Relaxed structures: F-43m GaP(110) on P-4m2 AlInP2(100) [zincblende (110)]

1 cell of GaP(110) on 1 of AlInP2(100), with [1-10] along [010]; the film is strained by +4.7% and +4.1% in the plane and −1.9% along its normal. The learned potential PET-MAD placed the film on the substrate, for up to three pairs of terminations. DFT then relaxed up to 6 Å on each side of the interface, with the rest of the substrate held and the rest of the film rigid, and the same atoms of each slab alone.

The strained slab of F-43m GaP(110) alone (10 Ga and 10 P atoms), relaxed in r2SCAN+rVV10:
20
Lattice="3.9996 0 0 0 5.688 0 0 0 30.24" pbc="T T F"
P 1.992 4.251 6.508
Ga 3.992 5.372 7.08
P 3.998 1.529 8.524
Ga 2 2.901 8.469
Ga 0.002 0.049 10.426
P 2 4.34 10.401
P 3.998 1.515 12.292
Ga 1.998 2.904 12.291
Ga 3.997 0.06 14.177
P 1.999 4.359 14.177
P 3.998 1.515 16.062
Ga 1.998 2.904 16.062
Ga 3.997 0.06 17.947
P 1.999 4.359 17.948
P 0.003 1.494 19.839
Ga 2.002 2.892 19.814
P 2.006 4.371 21.717
Ga 0.007 0.055 21.772
Ga 2.002 2.522 23.16
P 0.004 1.403 23.732

The interface (5 Al, 10 Ga, 5 In and 20 P atoms), relaxed in r2SCAN+rVV10:
40
Lattice="3.9996 0 0 0 5.688 0 0 0 50.4" pbc="T T F"
P 3.997 1.447 6.555
Al 1.998 2.474 7.229
In 0.002 0.021 8.68
P 2 4.163 8.847
P 0.001 1.526 10.766
Al 2.001 2.829 10.824
In 0 0 12.796
P 2 4.138 12.796
P 0 1.55 14.795
Al 2 2.844 14.795
In 0 0 16.795
P 2 4.138 16.795
P 0 1.55 18.795
Al 2 2.844 18.795
In 3.998 0.004 20.799
P 1.998 4.144 20.789
P 3.997 1.55 22.803
Al 1.997 2.847 22.783
In 3.997 0.018 24.82
P 1.997 4.153 24.771
P 3.995 1.547 26.847
Ga 1.995 2.888 26.778
P 1.994 4.375 28.648
Ga 3.994 0.063 28.687
Ga 1.993 2.913 30.54
P 3.993 1.526 30.561
Ga 3.992 0.067 32.436
P 1.994 4.366 32.436
P 3.993 1.522 34.322
Ga 1.992 2.911 34.321
Ga 3.992 0.067 36.207
P 1.994 4.366 36.207
P 3.993 1.522 38.092
Ga 1.992 2.911 38.092
Ga 3.997 0.054 39.958
P 1.997 4.345 39.983
P 0.001 1.534 41.862
Ga 2.001 2.906 41.916
Ga 3.997 5.373 43.305
P 1.998 4.254 43.877
